Relaxed surfaces of Ta3Sb (Pm-3n)

Miller indices refer to the conventional cell with roughly a = 5.3 Å. A slab's termination, or an adsorbate's site, needn't be the most stable one. Unless it was free, the lattice is the bulk crystal's, which may come from another functional.

A (211) slab (8 Sb and 24 Ta atoms), relaxed in RPBE:
32
Lattice="7.5336 0 0 0 9.2267 0 0 0 22.5116" pbc="T T F"
Ta 2.69 4.081 7.741
Ta 4.844 8.694 7.741
Sb 7.448 2.977 7.845
Sb 0.085 7.59 7.845
Ta 2.164 0.507 8.052
Ta 5.37 5.121 8.052
Ta 4.506 2.335 8.671
Ta 3.028 6.948 8.671
Ta 6.531 0.753 9.584
Ta 1.003 5.366 9.584
Ta 1.922 2.335 10.051
Ta 5.611 6.948 10.051
Sb 3.786 0.027 10.37
Sb 3.747 4.641 10.37
Ta 6.562 3.844 10.635
Ta 0.972 8.457 10.635
Ta 4.739 2.307 11.877
Ta 2.795 6.921 11.877
Sb 0.019 1.511 12.141
Sb 7.514 6.124 12.141
Ta 1.844 3.816 12.46
Ta 5.689 8.43 12.46
Ta 2.764 0.785 12.928
Ta 4.77 5.398 12.928
Ta 6.794 3.816 13.841
Ta 0.739 8.429 13.841
Ta 5.931 1.03 14.46
Ta 1.603 5.644 14.46
Sb 3.852 3.175 14.667
Sb 3.681 7.788 14.667
Ta 1.077 2.07 14.771
Ta 6.456 6.683 14.771

A (211) slab with H added as an adsorbate (1 H, 8 Sb and 24 Ta atoms), relaxed in RPBE with the first 16 atoms held:
33
Lattice="7.5336 0 0 0 9.2267 0 0 0 22.5116" pbc="T T F"
Ta 2.69 4.081 6.491
Ta 4.844 8.694 6.491
Sb 7.448 2.977 6.595
Sb 0.085 7.59 6.595
Ta 2.164 0.507 6.802
Ta 5.37 5.121 6.802
Ta 4.506 2.335 7.421
Ta 3.028 6.948 7.421
Ta 6.531 0.753 8.334
Ta 1.003 5.366 8.334
Ta 1.922 2.335 8.801
Ta 5.611 6.948 8.801
Sb 3.786 0.027 9.12
Sb 3.747 4.641 9.12
Ta 6.562 3.844 9.385
Ta 0.972 8.457 9.385
Ta 4.735 2.303 10.621
Ta 2.801 6.929 10.626
Sb 0.029 1.507 10.9
Sb 7.525 6.115 10.888
Ta 1.861 3.815 11.207
Ta 5.696 8.432 11.207
Ta 2.774 0.776 11.703
Ta 4.772 5.407 11.676
Ta 6.776 3.814 12.59
Ta 0.766 8.39 12.594
Ta 5.899 1.011 13.2
Ta 1.614 5.613 13.212
Sb 3.892 3.184 13.425
Sb 3.686 7.791 13.438
Ta 1.123 2.195 13.491
Ta 6.455 6.689 13.5
H 0.118 0.54 14.053

A (211) slab with H added as an adsorbate (1 H, 8 Sb and 24 Ta atoms), relaxed in RPBE with the first 16 atoms held:
33
Lattice="7.5336 0 0 0 9.2267 0 0 0 22.5116" pbc="T T F"
Ta 2.69 4.081 6.491
Ta 4.844 8.694 6.491
Sb 7.448 2.977 6.595
Sb 0.085 7.59 6.595
Ta 2.164 0.507 6.802
Ta 5.37 5.121 6.802
Ta 4.506 2.335 7.421
Ta 3.028 6.948 7.421
Ta 6.531 0.753 8.334
Ta 1.003 5.366 8.334
Ta 1.922 2.335 8.801
Ta 5.611 6.948 8.801
Sb 3.786 0.027 9.12
Sb 3.747 4.641 9.12
Ta 6.562 3.844 9.385
Ta 0.972 8.457 9.385
Ta 4.729 2.31 10.621
Ta 2.804 6.922 10.613
Sb 0.022 1.515 10.88
Sb 7.511 6.122 10.912
Ta 1.833 3.827 11.207
Ta 5.69 8.44 11.186
Ta 2.773 0.781 11.687
Ta 4.761 5.392 11.681
Ta 6.755 3.777 12.563
Ta 0.728 8.453 12.56
Ta 5.928 0.998 13.209
Ta 1.581 5.657 13.271
Sb 3.851 3.158 13.412
Sb 3.713 7.754 13.394
Ta 1.06 2.084 13.499
Ta 6.515 6.692 13.612
H 0.315 5.871 14.718

A (211) slab with H added as an adsorbate (1 H, 8 Sb and 24 Ta atoms), relaxed in RPBE with the first 16 atoms held:
33
Lattice="7.5336 0 0 0 9.2267 0 0 0 22.5116" pbc="T T F"
Ta 2.69 4.081 6.491
Ta 4.844 8.694 6.491
Sb 7.448 2.977 6.595
Sb 0.085 7.59 6.595
Ta 2.164 0.507 6.802
Ta 5.37 5.121 6.802
Ta 4.506 2.335 7.421
Ta 3.028 6.948 7.421
Ta 6.531 0.753 8.334
Ta 1.003 5.366 8.334
Ta 1.922 2.335 8.801
Ta 5.611 6.948 8.801
Sb 3.786 0.027 9.12
Sb 3.747 4.641 9.12
Ta 6.562 3.844 9.385
Ta 0.972 8.457 9.385
Ta 4.746 2.301 10.626
Ta 2.796 6.921 10.624
Sb 0.04 1.522 10.916
Sb 7.51 6.127 10.887
Ta 1.846 3.843 11.199
Ta 5.688 8.431 11.204
Ta 2.769 0.792 11.674
Ta 4.77 5.395 11.671
Ta 6.805 3.821 12.582
Ta 0.725 8.423 12.576
Ta 5.887 1.043 13.193
Ta 1.591 5.651 13.211
Sb 3.812 3.15 13.379
Sb 3.676 7.79 13.405
Ta 6.449 6.649 13.529
Ta 1.034 1.973 13.671
H 1.474 2.045 15.433
